Relaxed point defects in CaCu2Ga3 (P6/mmm)

Each is one defect in a periodic cell, named by the atoms that it adds and removes. Nearby atoms may have rearranged, and its site needn't be the most stable one. Unless it was free, the lattice is the bulk crystal's, which may come from another functional.

One interstitial N atom (Ca9Cu18Ga27N), relaxed in r2SCAN with the lattice free:
55
Lattice="-8.0152 -4.6276 0 8.0274 -4.6486 0 0 0 12.1282" pbc="T T T"
Cu 0.019 -3.145 0.017
Cu 2.716 -1.587 0.017
Ga -1.166 -7.233 2.016
Ga 1.373 -6.894 2.016
Ga -3.85 -6.753 2.016
N -2.142 -5.542 2.016
Ga -0.24 -4.669 2.016
Ga -5.486 -4.598 2.016
Ga 5.286 -4.635 2.016
Ga -3.986 -2.348 2.016
Ga 1.339 -2.317 2.016
Ga -1.288 -2.174 2.016
Cu 2.708 -7.71 4.04
Cu 5.325 -6.199 4.04
Cu 0.019 -3.145 4.014
Cu 2.716 -1.587 4.014
Cu 0.166 -6.205 4.073
Ca -2.657 -4.651 4.068
Ca 2.68 -4.639 4.059
Cu 5.293 -3.245 4.073
Ca 0.019 -0.031 4.085
Ga -1.313 -6.978 6.003
Ga -5.324 -4.659 6.044
Ga -1.316 -2.345 6.044
Ga 1.375 -6.994 6.111
Ga 0.018 -4.662 6.064
Ga 5.371 -4.687 6.111
Ga -3.991 -2.339 6.071
Ga 1.351 -2.338 6.058
Ga 4.03 -2.345 6.064
Cu -2.612 -7.703 8.08
Cu -0.036 -6.216 8.08
Ca -2.652 -4.66 8.08
Ca 2.699 -4.672 8.08
Cu -5.306 -3.146 8.08
Cu 0.012 -3.118 8.08
Cu -2.636 -1.605 8.08
Cu 2.696 -1.568 8.08
Ca 0.017 -0.028 8.08
Ga 1.375 -6.994 10.048
Ga 5.371 -4.687 10.048
Ga -5.324 -4.659 10.116
Ga 0.018 -4.662 10.095
Ga -3.991 -2.339 10.088
Ga -1.316 -2.345 10.116
Ga 1.351 -2.338 10.101
Ga 4.03 -2.345 10.095
Ga -1.313 -6.978 10.157
Cu 2.708 -7.71 12.12
Cu 0.166 -6.205 12.087
Cu 5.325 -6.199 12.12
Ca -2.657 -4.651 12.092
Ca 2.68 -4.64 12.1
Cu 5.293 -3.245 12.087
Ca 0.019 -0.031 12.074
